Relaxed structures from a DFT study of these cases:
- Ti (P63/mmc)
- pseudomorphic Ti on bare ZrN(100)

They can include metastable forms and reference structures, such as a clean host or a free molecule. Learned potentials proposed many of the starting structures, and made any amorphous part.

Whole layers (N8TiZr8, net moment 0.8 μB), relaxed in r2SCAN+rVV10 with the first 4 atoms held:
17
Lattice="2.693 -1.7953 0 1.7953 2.693 0 0 0 38.1" pbc="T T F"
Zr 0 0 2
N 2.244 0.449 2
N 0 0 4.289
Zr 2.244 0.449 4.289
Zr 0 0 6.567
N 2.244 0.449 6.598
N 0 0 8.841
Zr 2.244 0.449 8.892
Zr 0 0 11.149
N 2.244 0.449 11.156
Zr 2.244 0.449 13.411
N 0 0 13.463
N 2.244 0.449 15.711
Zr 0 0 15.768
N 0 0 17.986
Zr 2.244 0.449 18.023
Ti 0 0 19.995

Whole layers (N8TiZr8, net moment 3.4 μB), relaxed in r2SCAN+rVV10 with the first 4 atoms held:
17
Lattice="2.693 -1.7953 0 1.7953 2.693 0 0 0 38.1" pbc="T T F"
Zr 0 0 2
N 2.244 0.449 2
N 0 0 4.289
Zr 2.244 0.449 4.289
Zr 0 0 6.588
N 2.244 0.449 6.582
N 0 0 8.86
Zr 2.244 0.449 8.875
Zr 0 0 11.147
N 2.244 0.449 11.176
N 0 0 13.419
Zr 2.244 0.449 13.463
Zr 0 0 15.73
N 2.244 0.449 15.817
N 0 0 17.95
Zr 2.244 0.449 18.082
Ti 2.244 0.449 21.227

Whole layers (N8TiZr8, net moment 2 μB), relaxed in r2SCAN+rVV10 with the first 4 atoms held:
17
Lattice="2.693 -1.7953 0 1.7953 2.693 0 0 0 38.1" pbc="T T F"
Zr 0 0 2
N 2.244 0.449 2
N 0 0 4.289
Zr 2.244 0.449 4.289
Zr 0 0 6.579
N 2.244 0.449 6.592
N 0 0 8.839
Zr 2.244 0.449 8.895
Zr 0 0 11.13
N 2.244 0.449 11.185
N 0 0 13.443
Zr 2.244 0.449 13.451
N 2.244 0.449 15.695
Zr 0 0 15.759
Zr 2.244 0.449 17.933
N 0 0 18.205
Ti 1.347 -0.898 20.205

Whole layers (N8TiZr8), relaxed in PBEsol with the first 4 atoms held:
17
Lattice="2.693 -1.7953 0 1.7953 2.693 0 0 0 38.1" pbc="T T F"
Zr 0 0 2
N 2.244 0.449 2
N 0 0 4.289
Zr 2.244 0.449 4.289
Zr 0 0 6.55
N 2.244 0.449 6.571
N 0 0 8.8
Zr 2.244 0.449 8.85
Zr 0 0 11.083
N 2.244 0.449 11.106
Zr 2.244 0.449 13.347
N 0 0 13.376
N 2.244 0.449 15.608
Zr 0 0 15.67
N 0 0 17.896
Zr 2.244 0.449 17.872
Ti 0 0 19.829

Whole layers (N8TiZr8), relaxed in rev-vdW-DF2 with the first 4 atoms held:
17
Lattice="2.693 -1.7953 0 1.7953 2.693 0 0 0 38.1" pbc="T T F"
Zr 0 0 2
N 2.244 0.449 2
N 0 0 4.289
Zr 2.244 0.449 4.289
Zr 0 0 6.571
N 2.244 0.449 6.597
N 0 0 8.843
Zr 2.244 0.449 8.894
Zr 0 0 11.148
N 2.244 0.449 11.166
Zr 2.244 0.449 13.425
N 0 0 13.462
N 2.244 0.449 15.709
Zr 0 0 15.774
N 0 0 18.011
Zr 2.244 0.449 18.004
Ti 0 0 19.975

Whole layers (N8TiZr8, net moment 0.6 μB), relaxed in RPBE with the first 4 atoms held:
17
Lattice="2.693 -1.7953 0 1.7953 2.693 0 0 0 38.1" pbc="T T F"
Zr 0 0 2
N 2.244 0.449 2
N 0 0 4.289
Zr 2.244 0.449 4.289
Zr 0 0 6.603
N 2.244 0.449 6.63
N 0 0 8.908
Zr 2.244 0.449 8.953
Zr 0 0 11.243
N 2.244 0.449 11.248
Zr 2.244 0.449 13.536
N 0 0 13.586
Zr 0 0 15.925
N 2.244 0.449 15.862
N 0 0 18.18
Zr 2.244 0.449 18.191
Ti 0 0 20.199

Whole layers (N8Ti2Zr8), relaxed in r2SCAN+rVV10 with the first 4 atoms held:
18
Lattice="2.693 -1.7953 0 1.7953 2.693 0 0 0 38.1" pbc="T T F"
Zr 0 0 2
N 2.244 0.449 2
N 0 0 4.289
Zr 2.244 0.449 4.289
Zr 0 0 6.569
N 2.244 0.449 6.598
N 0 0 8.832
Zr 2.244 0.449 8.898
Zr 0 0 11.132
N 2.244 0.449 11.175
Zr 2.244 0.449 13.425
N 0 0 13.451
N 2.244 0.449 15.701
Zr 0 0 15.774
N 0 0 18.011
Zr 2.244 0.449 18.002
Ti 0 0 20.069
Ti 2.244 0.449 21.595

Whole layers (N8Ti2Zr8, net moment 0.1 μB), relaxed in r2SCAN+rVV10 with the first 4 atoms held:
18
Lattice="2.693 -1.7953 0 1.7953 2.693 0 0 0 38.1" pbc="T T F"
Zr 0 0 2
N 2.244 0.449 2
N 0 0 4.289
Zr 2.244 0.449 4.289
Zr 0 0 6.58
N 2.244 0.449 6.591
N 0 0 8.839
Zr 2.244 0.449 8.894
Zr 0 0 11.129
N 2.244 0.449 11.19
N 0 0 13.434
Zr 2.244 0.449 13.461
Zr 0 0 15.75
N 2.244 0.449 15.712
Zr 2.244 0.449 17.939
N 0 0 18.145
Ti 1.347 -0.898 20.367
Ti 0.897 1.346 22.064

Whole layers (N8Ti2Zr8), relaxed in PBEsol with the first 4 atoms held:
18
Lattice="2.693 -1.7953 0 1.7953 2.693 0 0 0 38.1" pbc="T T F"
Zr 0 0 2
N 2.244 0.449 2
N 0 0 4.289
Zr 2.244 0.449 4.289
Zr 0 0 6.552
N 2.244 0.449 6.57
N 0 0 8.799
Zr 2.244 0.449 8.851
Zr 0 0 11.078
N 2.244 0.449 11.115
N 0 0 13.369
Zr 2.244 0.449 13.358
N 2.244 0.449 15.614
Zr 0 0 15.668
N 0 0 17.911
Zr 2.244 0.449 17.869
Ti 0 0 19.941
Ti 2.244 0.449 21.443

Whole layers (N8Ti2Zr8), relaxed in rev-vdW-DF2 with the first 4 atoms held:
18
Lattice="2.693 -1.7953 0 1.7953 2.693 0 0 0 38.1" pbc="T T F"
Zr 0 0 2
N 2.244 0.449 2
N 0 0 4.289
Zr 2.244 0.449 4.289
Zr 0 0 6.572
N 2.244 0.449 6.597
N 0 0 8.839
Zr 2.244 0.449 8.895
Zr 0 0 11.14
N 2.244 0.449 11.176
Zr 2.244 0.449 13.435
N 0 0 13.453
N 2.244 0.449 15.711
Zr 0 0 15.773
N 0 0 18.027
Zr 2.244 0.449 17.995
Ti 0 0 20.083
Ti 2.244 0.449 21.604

Whole layers (N8Ti2Zr8), relaxed in RPBE with the first 4 atoms held:
18
Lattice="2.693 -1.7953 0 1.7953 2.693 0 0 0 38.1" pbc="T T F"
Zr 0 0 2
N 2.244 0.449 2
N 0 0 4.289
Zr 2.244 0.449 4.289
Zr 0 0 6.602
N 2.244 0.449 6.632
N 0 0 8.896
Zr 2.244 0.449 8.959
Zr 0 0 11.225
N 2.244 0.449 11.265
Zr 2.244 0.449 13.548
N 0 0 13.57
Zr 0 0 15.925
N 2.244 0.449 15.85
N 0 0 18.208
Zr 2.244 0.449 18.16
Ti 0 0 20.295
Ti 2.244 0.449 21.876

Whole layers (N8Ti3Zr8), relaxed in r2SCAN+rVV10 with the first 4 atoms held:
19
Lattice="2.693 -1.7953 0 1.7953 2.693 0 0 0 38.1" pbc="T T F"
Zr 0 0 2
N 2.244 0.449 2
N 0 0 4.289
Zr 2.244 0.449 4.289
Zr 0 0 6.569
N 2.244 0.449 6.598
N 0 0 8.831
Zr 2.245 0.449 8.898
Zr 0.001 -0.001 11.131
N 2.245 0.448 11.177
N 0.001 -0.001 13.449
Zr 2.245 0.448 13.428
N 2.245 0.448 15.699
Zr 0.001 -0.001 15.775
N 0.001 -0.001 18.016
Zr 2.245 0.448 17.998
Ti 0.001 -0.001 20.077
Ti 2.245 0.448 21.675
Ti 0.002 -0.001 23.207

Whole layers (N8Ti3Zr8), relaxed in PBEsol with the first 4 atoms held:
19
Lattice="2.693 -1.7953 0 1.7953 2.693 0 0 0 38.1" pbc="T T F"
Zr 0 0 2
N 2.244 0.449 2
N 0 0 4.289
Zr 2.244 0.449 4.289
Zr 0 0 6.553
N 2.244 0.449 6.569
N 0 0 8.799
Zr 2.244 0.449 8.85
Zr 0 0 11.077
N 2.244 0.449 11.116
N 0 0 13.367
Zr 2.244 0.449 13.361
N 2.244 0.449 15.614
Zr 0 0 15.669
N 0 0 17.913
Zr 2.244 0.449 17.867
Ti 0 0 19.954
Ti 2.244 0.449 21.495
Ti 0 0 22.979

Whole layers (N8Ti3Zr8), relaxed in rev-vdW-DF2 with the first 4 atoms held:
19
Lattice="2.693 -1.7953 0 1.7953 2.693 0 0 0 38.1" pbc="T T F"
Zr 0 0 2
N 2.244 0.449 2
N 0 0 4.289
Zr 2.244 0.449 4.289
Zr 0 0 6.573
N 2.244 0.449 6.596
N 0 0 8.839
Zr 2.244 0.449 8.895
Zr 0 0 11.138
N 2.244 0.449 11.178
N 0 0 13.45
Zr 2.244 0.449 13.439
N 2.244 0.449 15.711
Zr 0 0 15.773
N 0 0 18.03
Zr 2.244 0.449 17.993
Ti 0.001 0 20.094
Ti 2.245 0.448 21.656
Ti 0.001 -0.001 23.167

Whole layers (N8Ti3Zr8), relaxed in RPBE with the first 4 atoms held:
19
Lattice="2.693 -1.7953 0 1.7953 2.693 0 0 0 38.1" pbc="T T F"
Zr 0 0 2
N 2.244 0.449 2
N 0 0 4.289
Zr 2.244 0.449 4.289
Zr 0 0 6.603
N 2.244 0.449 6.631
N 0 0 8.894
Zr 2.244 0.449 8.96
Zr 0 0 11.222
N 2.244 0.449 11.269
N 0 0 13.567
Zr 2.244 0.449 13.553
N 2.244 0.449 15.85
Zr 0 0 15.925
N 0 0 18.215
Zr 2.244 0.449 18.155
Ti 0 0 20.303
Ti 2.244 0.449 21.965
Ti 0 0 23.545
